Relaxed structures: P63/mmc MnAs(10-10) on F-43m ZnS(100)

4 cells of MnAs(10-10) on 6 of ZnS(100), with [1-210] along [01-1]; the film is strained by +1.7% and +0.2% in the plane and −1.0% along its normal. The learned potential PET-MAD placed the film on the substrate, for up to three pairs of terminations. DFT then relaxed up to 6 Å on each side of the interface, with the rest of the substrate held and the rest of the film rigid, and the same atoms of each slab alone.

The interface (32 As, 32 Mn, 42 S and 42 Zn atoms), relaxed in r2SCAN+rVV10:
148
Lattice="0 7.595 0 -11.3925 -3.7975 0 0 0 44.8" pbc="T T F"
S -7.599 1.899 6.615
S -0.004 1.899 6.615
S -3.802 5.696 6.615
Zn -3.8 -0.449 8.223
Zn -7.599 0.452 8.224
Zn -0.004 0.452 8.224
Zn -7.597 3.349 8.223
Zn -0.002 3.349 8.223
Zn -3.801 4.25 8.224
S -9.5 0.003 9.488
S -5.699 0.003 9.486
S -1.905 0.003 9.488
S -9.496 3.801 9.486
S -5.702 3.801 9.488
S -1.901 3.8 9.486
Zn -9.471 -1.896 10.84
Zn -5.725 -1.896 10.842
Zn -9.522 1.902 10.842
Zn -5.673 1.902 10.84
Zn -1.927 1.902 10.842
Zn -1.876 5.699 10.84
S -7.598 -1.898 12.197
S -7.598 1.899 12.168
S -3.8 1.899 12.197
S -0.003 1.899 12.168
S -3.8 5.696 12.168
S -0.003 5.697 12.197
Zn -7.595 0 13.523
Zn -3.797 0 13.523
Zn 0 0 13.523
Zn -7.595 3.798 13.523
Zn -3.797 3.797 13.523
Zn 0 3.798 13.523
S -9.494 0 14.866
S -5.696 0 14.866
S -1.899 0 14.866
S -9.494 3.798 14.866
S -5.696 3.797 14.866
S -1.899 3.798 14.866
Zn -9.494 -1.899 16.208
Zn -5.696 -1.899 16.208
Zn -9.494 1.899 16.208
Zn -5.696 1.899 16.208
Zn -1.899 1.899 16.208
Zn -1.899 5.696 16.208
S -7.595 -1.899 17.551
S -7.595 1.899 17.551
S -3.797 1.899 17.551
S 0 1.899 17.551
S -3.797 5.696 17.551
S 0 5.696 17.551
Zn -7.595 0 18.894
Zn -3.797 0 18.894
Zn 0 0 18.894
Zn -7.595 3.798 18.894
Zn -3.797 3.797 18.894
Zn 0 3.798 18.894
S -9.484 -0.059 20.212
S -1.893 0.009 20.244
S -5.696 0.059 20.249
S -1.908 3.738 20.212
S -9.499 3.806 20.243
S -5.696 3.857 20.248
Zn -9.497 1.86 21.512
Zn -1.893 5.657 21.513
Zn -9.48 -1.909 21.615
Zn -5.684 -1.831 21.601
Zn -1.914 1.888 21.616
Zn -5.708 1.967 21.601
S -11.39 1.54 22.726
S -7.602 -1.837 22.95
S -7.633 1.973 22.933
S -3.757 5.769 22.931
S -3.792 1.961 22.952
S 0 1.833 23.098
Zn -11.39 3.498 23.773
Zn -7.513 0.099 24.331
Zn -3.88 3.897 24.333
Zn -3.912 0.087 24.362
Zn -7.482 3.886 24.363
Zn -0.004 2.652 25.314
S -5.701 -1.103 25.508
S -5.691 2.685 25.508
S -0.009 6.221 25.768
As -2.724 0.719 26.449
As -8.67 4.519 26.447
As -8.662 0.594 26.455
As -2.735 4.391 26.459
Mn -4.256 -1.19 27.443
Mn -7.141 2.608 27.441
Mn -9.984 -1.213 27.537
Mn -7.112 -1.194 27.457
Mn -9.961 2.599 27.53
Mn -4.286 2.604 27.458
Mn -1.413 2.578 27.539
Mn -1.439 6.391 27.535
As -5.701 0.703 28.575
As 0.001 0.707 28.607
As -5.697 4.5 28.574
As -0.004 4.456 28.609
As -8.54 2.582 29.649
As -2.859 6.38 29.65
As -8.514 -1.213 29.659
As -2.887 2.58 29.659
Mn -9.965 -3.097 30.727
Mn -9.966 0.676 30.727
Mn -7.117 0.7 30.725
Mn -4.284 0.677 30.723
Mn -1.434 0.699 30.725
Mn -7.116 4.475 30.721
Mn -4.278 4.498 30.725
Mn -1.433 4.47 30.727
As -5.698 -1.212 31.792
As -5.698 2.586 31.792
As -0.002 2.586 31.792
As -0.002 6.383 31.792
As -8.547 0.687 32.859
As -2.85 0.687 32.859
As -8.547 4.484 32.859
As -2.85 4.484 32.859
Mn -9.971 -1.212 33.927
Mn -7.122 -1.212 33.927
Mn -4.274 -1.212 33.927
Mn -9.971 2.586 33.927
Mn -7.122 2.586 33.927
Mn -4.274 2.586 33.927
Mn -1.426 2.586 33.927
Mn -1.426 6.383 33.927
As -5.698 0.687 34.995
As -0.002 0.687 34.995
As -5.698 4.484 34.995
As -0.002 4.484 34.995
As -8.547 -1.212 36.062
As -8.547 2.586 36.062
As -2.85 2.586 36.062
As -2.85 6.383 36.062
Mn -9.971 -3.111 37.13
Mn -9.971 0.687 37.13
Mn -7.122 0.687 37.13
Mn -4.274 0.687 37.13
Mn -1.426 0.687 37.13
Mn -7.122 4.484 37.13
Mn -4.274 4.484 37.13
Mn -1.426 4.484 37.13
As -5.698 -1.212 38.198
As -5.698 2.586 38.198
As -0.002 2.586 38.198
As -0.002 6.383 38.198

The strained slab of P63/mmc MnAs(10-10) alone (32 As and 32 Mn atoms), relaxed in r2SCAN+rVV10:
64
Lattice="0 7.595 0 -11.3925 -3.7975 0 0 0 25.6" pbc="T T F"
As -8.545 0.678 6.965
As -2.849 0.678 6.965
As -8.545 4.476 6.965
As -2.849 4.476 6.965
Mn -9.905 -1.222 8.047
Mn -7.185 -1.219 8.048
Mn -4.209 -1.222 8.047
Mn -9.905 2.576 8.047
Mn -7.185 2.578 8.048
Mn -4.209 2.576 8.047
Mn -1.489 2.578 8.048
Mn -1.489 6.376 8.048
As -5.697 0.678 8.954
As -0.001 0.678 8.954
As -5.697 4.476 8.954
As -0.001 4.476 8.954
As -8.546 -1.221 10.22
As -8.546 2.577 10.22
As -2.85 2.577 10.22
As -2.85 6.374 10.22
Mn -9.984 -3.118 11.192
Mn -9.984 0.679 11.192
Mn -7.107 0.677 11.191
Mn -4.288 0.679 11.192
Mn -1.411 0.677 11.191
Mn -7.107 4.474 11.191
Mn -4.288 4.477 11.192
Mn -1.411 4.474 11.191
As -5.697 -1.22 12.266
As -5.697 2.577 12.266
As -0.001 2.577 12.266
As -0.001 6.375 12.266
As -8.546 0.678 13.334
As -2.849 0.678 13.334
As -8.546 4.476 13.334
As -2.849 4.476 13.334
Mn -9.97 -1.22 14.402
Mn -7.122 -1.22 14.402
Mn -4.273 -1.22 14.402
Mn -9.97 2.577 14.402
Mn -7.122 2.577 14.402
Mn -4.273 2.577 14.402
Mn -1.425 2.577 14.402
Mn -1.425 6.375 14.402
As -5.697 0.678 15.469
As -0.001 0.678 15.469
As -5.697 4.476 15.469
As -0.001 4.476 15.469
As -8.546 -1.22 16.537
As -8.546 2.577 16.537
As -2.849 2.577 16.537
As -2.849 6.375 16.537
Mn -9.97 -3.119 17.604
Mn -9.97 0.678 17.604
Mn -7.122 0.678 17.604
Mn -4.273 0.678 17.604
Mn -1.425 0.678 17.604
Mn -7.122 4.476 17.604
Mn -4.273 4.476 17.604
Mn -1.425 4.476 17.604
As -5.697 -1.22 18.672
As -5.697 2.577 18.672
As -0.001 2.577 18.672
As -0.001 6.375 18.672

The interface (32 As, 32 Mn, 42 S and 42 Zn atoms), relaxed in r2SCAN+rVV10:
148
Lattice="0 7.595 0 -11.3925 -3.7975 0 0 0 44.8" pbc="T T F"
Zn -9.499 -1.897 7.013
Zn -5.702 1.901 7.013
Zn -1.904 5.698 7.013
S -7.39 -1.896 7.209
S -11.188 1.901 7.209
S -7.809 1.901 7.214
S -3.593 1.901 7.209
S -0.214 1.901 7.214
S -4.012 5.699 7.214
Zn -7.597 0.001 8.6
Zn -3.8 0.003 8.6
Zn -0.002 0.001 8.6
Zn -7.597 3.801 8.6
Zn -3.799 3.799 8.6
Zn -0.002 3.801 8.6
S -9.496 -0.014 9.951
S -5.698 0.018 9.952
S -1.901 -0.014 9.951
S -9.496 3.815 9.952
S -5.699 3.783 9.951
S -1.901 3.815 9.952
Zn -9.493 -1.897 11.312
Zn -5.696 -1.899 11.29
Zn -9.493 1.899 11.29
Zn -5.696 1.901 11.312
Zn -1.898 1.899 11.29
Zn -1.898 5.698 11.312
S -7.595 -1.899 12.634
S -7.595 1.899 12.634
S -3.797 1.899 12.634
S 0 1.899 12.634
S -3.797 5.696 12.634
S 0 5.696 12.634
Zn -7.595 0 13.977
Zn -3.797 0 13.977
Zn 0 0 13.977
Zn -7.595 3.798 13.977
Zn -3.797 3.797 13.977
Zn 0 3.798 13.977
S -9.494 0 15.319
S -5.696 0 15.319
S -1.899 0 15.319
S -9.494 3.798 15.319
S -5.696 3.797 15.319
S -1.899 3.798 15.319
Zn -9.494 -1.899 16.662
Zn -5.696 -1.899 16.662
Zn -9.494 1.899 16.662
Zn -5.696 1.899 16.662
Zn -1.899 1.899 16.662
Zn -1.899 5.696 16.662
S -7.595 -1.899 18.005
S -7.595 1.899 18.005
S -3.797 1.899 18.005
S 0 1.899 18.005
S -3.797 5.696 18.005
S 0 5.696 18.005
Zn -11.35 0 19.334
Zn -7.635 3.798 19.336
Zn -7.609 0 19.358
Zn -3.819 0 19.355
Zn -11.377 3.797 19.355
Zn -3.81 3.797 19.351
S -1.864 3.795 20.629
S -9.494 -0.002 20.746
S -5.722 -0.001 20.703
S -1.896 -0.001 20.662
S -9.491 3.796 20.742
S -5.744 3.797 20.654
Zn -5.76 1.932 22.029
Zn -1.864 1.92 21.981
Zn -5.759 5.662 22.03
Zn -1.865 5.672 21.979
Zn -9.494 -1.902 22.12
Zn -9.495 1.897 22.119
S -3.789 2.112 23.269
S -3.789 5.48 23.268
S -7.571 -1.73 23.504
S -7.57 1.724 23.502
S -0.062 1.709 23.451
S -0.063 5.878 23.45
Zn -3.816 -0.002 23.757
Zn -11.152 -0.004 24.019
Zn -7.952 3.794 24.11
As -9.651 -0.01 26.036
As -9.643 3.783 26.007
As -3.988 3.782 26.03
As -4.016 -0.012 26.211
Mn -11.042 -1.931 27.036
Mn -11.042 1.901 27.04
Mn -8.293 -1.893 27.053
Mn -8.291 1.869 27.054
Mn -5.357 1.932 27.137
Mn -2.612 1.914 27.134
Mn -5.359 5.635 27.133
Mn -2.615 5.652 27.13
As -6.816 -0.013 28.009
As -1.138 -0.015 27.994
As -6.875 3.785 27.993
As -1.093 3.783 27.978
As -9.678 -1.914 29.246
As -9.678 1.882 29.249
As -3.986 1.892 29.295
As -3.985 5.672 29.293
Mn -11.109 -0.015 30.242
Mn -8.25 -0.019 30.234
Mn -5.424 -0.015 30.244
Mn -2.541 -0.017 30.235
Mn -11.11 3.784 30.23
Mn -8.254 3.78 30.248
Mn -5.432 3.784 30.258
Mn -2.536 3.78 30.252
As -6.833 -1.915 31.316
As -6.833 1.883 31.316
As -1.137 1.883 31.316
As -1.137 5.68 31.316
As -9.681 -0.016 32.384
As -3.985 -0.016 32.384
As -9.681 3.781 32.384
As -3.985 3.781 32.384
Mn -11.105 -1.915 33.452
Mn -8.257 -1.915 33.452
Mn -11.105 1.882 33.452
Mn -8.257 1.882 33.452
Mn -5.409 1.883 33.452
Mn -2.561 1.883 33.452
Mn -5.409 5.68 33.452
Mn -2.561 5.68 33.452
As -6.833 -0.016 34.519
As -1.137 -0.016 34.519
As -6.833 3.781 34.519
As -1.137 3.781 34.519
As -9.681 -1.915 35.587
As -9.681 1.883 35.587
As -3.985 1.883 35.587
As -3.985 5.68 35.587
Mn -11.105 -0.016 36.655
Mn -8.257 -0.016 36.655
Mn -5.409 -0.016 36.655
Mn -2.561 -0.016 36.655
Mn -11.105 3.781 36.655
Mn -8.257 3.781 36.655
Mn -5.409 3.781 36.655
Mn -2.561 3.781 36.655
As -6.833 -1.915 37.722
As -6.833 1.883 37.722
As -1.137 1.883 37.722
As -1.137 5.68 37.722
